Relaxed structures: P3121 Se(10-10) on P-4m2 InGaSb2(100) [zincblende (110)]

4 cells of Se(10-10) on 3 of InGaSb2(100), with [1-210] along [010]; the film is strained by +3.1% and −4.8% in the plane and +2.1% along its normal. The learned potential PET-MAD placed the film on the substrate, for up to three pairs of terminations. DFT then relaxed up to 6 Å on each side of the interface, with the rest of the substrate held and the rest of the film rigid, and the same atoms of each slab alone.

The interface (Ga15In15Sb30Se72), relaxed in r2SCAN+rVV10:
132
Lattice="4.4447 0 0 0 19.1647 0 0 0 57.6" pbc="T T F"
Sb 2.215 4.46 6.856
Sb 2.215 10.848 6.856
Sb 2.215 17.236 6.856
In 4.438 5.939 7.606
In 4.438 12.327 7.606
In 4.438 18.715 7.606
Ga 2.228 3.246 9.238
Ga 2.228 9.634 9.238
Ga 2.228 16.023 9.238
Sb 0.003 1.752 9.298
Sb 0.003 8.14 9.298
Sb 0.003 14.528 9.298
In 0 0 11.515
Sb 2.222 4.681 11.515
In 0 6.388 11.515
Sb 2.222 11.069 11.515
In 0 12.776 11.515
Sb 2.222 17.457 11.515
Sb 0 1.708 13.738
Ga 2.222 3.194 13.738
Sb 0 8.096 13.738
Ga 2.222 9.582 13.738
Sb 0 14.484 13.738
Ga 2.222 15.971 13.738
In 0 0 15.96
Sb 2.222 4.681 15.96
In 0 6.388 15.96
Sb 2.222 11.069 15.96
In 0 12.776 15.96
Sb 2.222 17.457 15.96
Sb 0 1.708 18.182
Ga 2.222 3.194 18.182
Sb 0 8.096 18.182
Ga 2.222 9.582 18.182
Sb 0 14.484 18.182
Ga 2.222 15.971 18.182
In 0 0 20.405
Sb 2.222 4.681 20.405
In 0 6.388 20.405
Sb 2.222 11.069 20.405
In 0 12.776 20.405
Sb 2.222 17.457 20.405
Ga 2.213 3.135 22.564
Sb 4.426 8.091 22.646
Ga 2.2 9.567 22.594
Ga 2.234 15.951 22.606
Sb 4.434 1.646 22.68
Sb 0.009 14.447 22.699
Sb 2.201 4.766 24.663
Sb 2.199 11.021 24.809
Sb 2.208 17.427 24.809
In 4.435 0.016 25.028
In 4.423 6.434 24.95
In 4.419 12.716 24.972
Ga 2.232 2.89 26.484
Ga 2.325 9.441 26.961
Ga 2.075 15.979 27.091
Sb 4.321 14.499 27.224
Sb 0.005 1.726 27.319
Sb 0.077 7.997 27.254
Se 2.066 18.059 28.255
Se 2.445 11.242 28.545
Se 3.439 6.422 29.686
Se 0.2 13.618 29.73
Se 0.648 17.958 30.124
Se 3.108 1.367 30.321
Se 1.99 8.182 30.442
Se 2.091 14.698 30.432
Se 3.265 10.129 30.483
Se 1.702 3.281 30.572
Se 3.127 4.863 31.572
Se 2.21 18.82 31.723
Se 0.658 1.848 33.513
Se 0.808 6.643 33.501
Se 0.838 11.432 33.513
Se 0.7 16.221 33.5
Se 3.758 8.278 34.337
Se 3.786 13.044 34.344
Se 3.694 3.466 34.514
Se 3.732 17.825 34.5
Se 0.818 0.273 35.275
Se 0.818 5.064 35.275
Se 0.818 9.855 35.275
Se 0.818 14.646 35.275
Se 3.04 1.869 37.339
Se 3.04 6.66 37.339
Se 3.04 11.451 37.339
Se 3.04 16.242 37.339
Se 1.52 3.463 38.221
Se 1.52 8.254 38.221
Se 1.52 13.045 38.221
Se 1.52 17.836 38.221
Se 3.04 0.273 39.089
Se 3.04 5.064 39.089
Se 3.04 9.855 39.089
Se 3.04 14.646 39.089
Se 0.817 1.869 41.154
Se 0.817 6.66 41.154
Se 0.817 11.451 41.154
Se 0.817 16.242 41.154
Se 3.743 3.463 42.035
Se 3.743 8.254 42.035
Se 3.743 13.045 42.035
Se 3.743 17.836 42.035
Se 0.818 0.273 42.904
Se 0.818 5.064 42.904
Se 0.818 9.855 42.904
Se 0.818 14.646 42.904
Se 3.04 1.869 44.969
Se 3.04 6.66 44.969
Se 3.04 11.451 44.969
Se 3.04 16.242 44.969
Se 1.52 3.463 45.85
Se 1.52 8.254 45.85
Se 1.52 13.045 45.85
Se 1.52 17.836 45.85
Se 3.008 0.281 46.714
Se 3.008 5.072 46.714
Se 3.008 9.864 46.714
Se 3.008 14.655 46.714
Se 0.775 1.951 48.94
Se 0.775 6.742 48.94
Se 0.775 11.533 48.94
Se 0.775 16.324 48.94
Se 3.745 3.536 49.872
Se 3.745 8.327 49.872
Se 3.745 13.118 49.872
Se 3.745 17.91 49.872
Se 0.766 0.372 50.691
Se 0.766 5.163 50.691
Se 0.766 9.954 50.691
Se 0.766 14.745 50.691

The strained slab of P3121 Se(10-10) alone (Se72), relaxed in r2SCAN+rVV10:
72
Lattice="4.4447 0 0 0 19.1647 0 0 0 34.56" pbc="T T F"
Se 3 1.767 6.735
Se 2.999 6.557 6.734
Se 2.999 11.349 6.735
Se 2.997 16.141 6.735
Se 1.527 3.385 7.589
Se 1.527 8.175 7.59
Se 1.527 12.968 7.589
Se 1.525 17.759 7.589
Se 3.019 0.199 8.489
Se 3.021 4.991 8.49
Se 3.02 9.781 8.49
Se 3.02 14.574 8.489
Se 0.796 1.858 10.672
Se 0.797 6.649 10.673
Se 0.796 11.441 10.673
Se 0.797 16.231 10.673
Se 3.737 3.464 11.545
Se 3.737 8.255 11.545
Se 3.736 13.047 11.544
Se 3.737 17.837 11.545
Se 0.806 0.269 12.434
Se 0.806 5.06 12.434
Se 0.806 9.851 12.434
Se 0.806 14.643 12.434
Se 3.028 1.865 14.499
Se 3.028 6.656 14.499
Se 3.028 11.448 14.499
Se 3.028 16.239 14.499
Se 1.508 3.459 15.38
Se 1.508 8.25 15.38
Se 1.508 13.042 15.38
Se 1.508 17.833 15.38
Se 3.028 0.269 16.249
Se 3.028 5.06 16.249
Se 3.028 9.851 16.249
Se 3.028 14.643 16.249
Se 0.805 1.865 18.314
Se 0.805 6.656 18.314
Se 0.805 11.448 18.314
Se 0.805 16.239 18.314
Se 3.73 3.459 19.195
Se 3.73 8.25 19.195
Se 3.73 13.042 19.195
Se 3.73 17.833 19.195
Se 0.806 0.269 20.064
Se 0.806 5.06 20.064
Se 0.806 9.851 20.064
Se 0.806 14.643 20.064
Se 3.028 1.865 22.128
Se 3.028 6.656 22.128
Se 3.028 11.448 22.128
Se 3.028 16.239 22.128
Se 1.508 3.459 23.01
Se 1.508 8.25 23.01
Se 1.508 13.042 23.01
Se 1.508 17.833 23.01
Se 2.996 0.278 23.873
Se 2.996 5.069 23.873
Se 2.996 9.86 23.873
Se 2.996 14.651 23.873
Se 0.763 1.947 26.1
Se 0.763 6.738 26.1
Se 0.763 11.529 26.1
Se 0.763 16.32 26.1
Se 3.733 3.533 27.032
Se 3.733 8.324 27.032
Se 3.733 13.115 27.032
Se 3.733 17.906 27.032
Se 0.753 0.368 27.851
Se 0.753 5.16 27.851
Se 0.753 9.951 27.851
Se 0.753 14.742 27.851

The interface (Ga15In15Sb30Se72), relaxed in r2SCAN+rVV10:
132
Lattice="4.4447 0 0 0 19.1647 0 0 0 57.6" pbc="T T F"
Sb 4.442 1.559 6.934
Sb 4.442 7.947 6.934
Sb 4.442 14.336 6.934
Ga 2.219 2.757 7.794
Ga 2.219 9.146 7.794
Ga 2.219 15.534 7.794
In 0.003 0.08 9.367
In 0.003 6.468 9.367
In 0.003 12.856 9.367
Sb 2.222 4.736 9.527
Sb 2.222 11.124 9.527
Sb 2.222 17.512 9.527
Sb 0 1.708 11.695
Ga 2.222 3.194 11.695
Sb 0 8.096 11.695
Ga 2.222 9.582 11.695
Sb 0 14.484 11.695
Ga 2.222 15.971 11.695
In 0 0 13.917
Sb 2.222 4.681 13.917
In 0 6.388 13.917
Sb 2.222 11.069 13.917
In 0 12.776 13.917
Sb 2.222 17.457 13.917
Sb 0 1.708 16.139
Ga 2.222 3.194 16.139
Sb 0 8.096 16.139
Ga 2.222 9.582 16.139
Sb 0 14.484 16.139
Ga 2.222 15.971 16.139
In 0 0 18.361
Sb 2.222 4.681 18.361
In 0 6.388 18.361
Sb 2.222 11.069 18.361
In 0 12.776 18.361
Sb 2.222 17.457 18.361
Sb 0 1.708 20.584
Ga 2.222 3.194 20.584
Sb 0 8.096 20.584
Ga 2.222 9.582 20.584
Sb 0 14.484 20.584
Ga 2.222 15.971 20.584
Sb 2.224 11.14 22.741
Sb 2.232 4.715 22.752
In 0.011 6.395 22.801
Sb 2.229 17.454 22.805
In 0.013 0.026 22.872
In 4.442 12.853 22.879
Ga 2.244 3.261 24.947
Sb 0.006 8.204 24.944
Ga 2.222 9.705 24.95
Sb 0.015 1.791 25.109
Ga 2.14 16.015 25.056
Sb 4.379 14.494 25.183
In 0.025 12.336 27.016
In 0.269 6.461 27.093
Sb 2.47 4.747 27.179
Sb 2.164 17.455 27.226
In 4.388 19.12 27.24
Sb 2.248 10.674 27.384
Se 1.556 2.767 28.75
Se 0.511 16.263 29.326
Se 1.396 7.306 29.601
Se 4.179 0.704 29.826
Se 1.004 12.286 30.004
Se 0.021 5.529 30.473
Se 4.045 10.423 30.559
Se 3.151 14.969 30.624
Se 0.974 18.064 30.745
Se 1.552 3.822 30.869
Se 1.084 8.902 31.469
Se 0.341 13.747 31.776
Se 3.034 11.863 33.449
Se 3.245 2.273 33.487
Se 3.178 7.073 33.468
Se 3.13 16.666 33.45
Se 1.706 0.67 34.27
Se 1.667 5.436 34.27
Se 1.578 10.229 34.418
Se 1.679 15.093 34.457
Se 3.168 3.866 35.229
Se 3.168 8.657 35.229
Se 3.168 13.448 35.229
Se 3.168 18.239 35.229
Se 0.945 2.269 37.294
Se 0.945 7.061 37.294
Se 0.945 11.852 37.294
Se 0.945 16.643 37.294
Se 3.87 0.676 38.175
Se 3.87 5.467 38.175
Se 3.87 10.258 38.175
Se 3.87 15.049 38.175
Se 0.945 3.866 39.044
Se 0.945 8.657 39.044
Se 0.945 13.448 39.044
Se 0.945 18.239 39.044
Se 3.167 2.269 41.108
Se 3.167 7.061 41.108
Se 3.167 11.852 41.108
Se 3.167 16.643 41.108
Se 1.648 0.676 41.99
Se 1.648 5.467 41.99
Se 1.648 10.258 41.99
Se 1.648 15.049 41.99
Se 3.168 3.866 42.858
Se 3.168 8.657 42.858
Se 3.168 13.448 42.858
Se 3.168 18.239 42.858
Se 0.945 2.269 44.923
Se 0.945 7.061 44.923
Se 0.945 11.852 44.923
Se 0.945 16.643 44.923
Se 3.87 0.676 45.804
Se 3.87 5.467 45.804
Se 3.87 10.258 45.804
Se 3.87 15.049 45.804
Se 0.913 3.857 46.668
Se 0.913 8.648 46.668
Se 0.913 13.439 46.668
Se 0.913 18.23 46.668
Se 3.125 2.188 48.895
Se 3.125 6.979 48.895
Se 3.125 11.77 48.895
Se 3.125 16.561 48.895
Se 1.65 0.602 49.827
Se 1.65 5.393 49.827
Se 1.65 10.184 49.827
Se 1.65 14.976 49.827
Se 3.115 3.766 50.645
Se 3.115 8.557 50.645
Se 3.115 13.349 50.645
Se 3.115 18.14 50.645
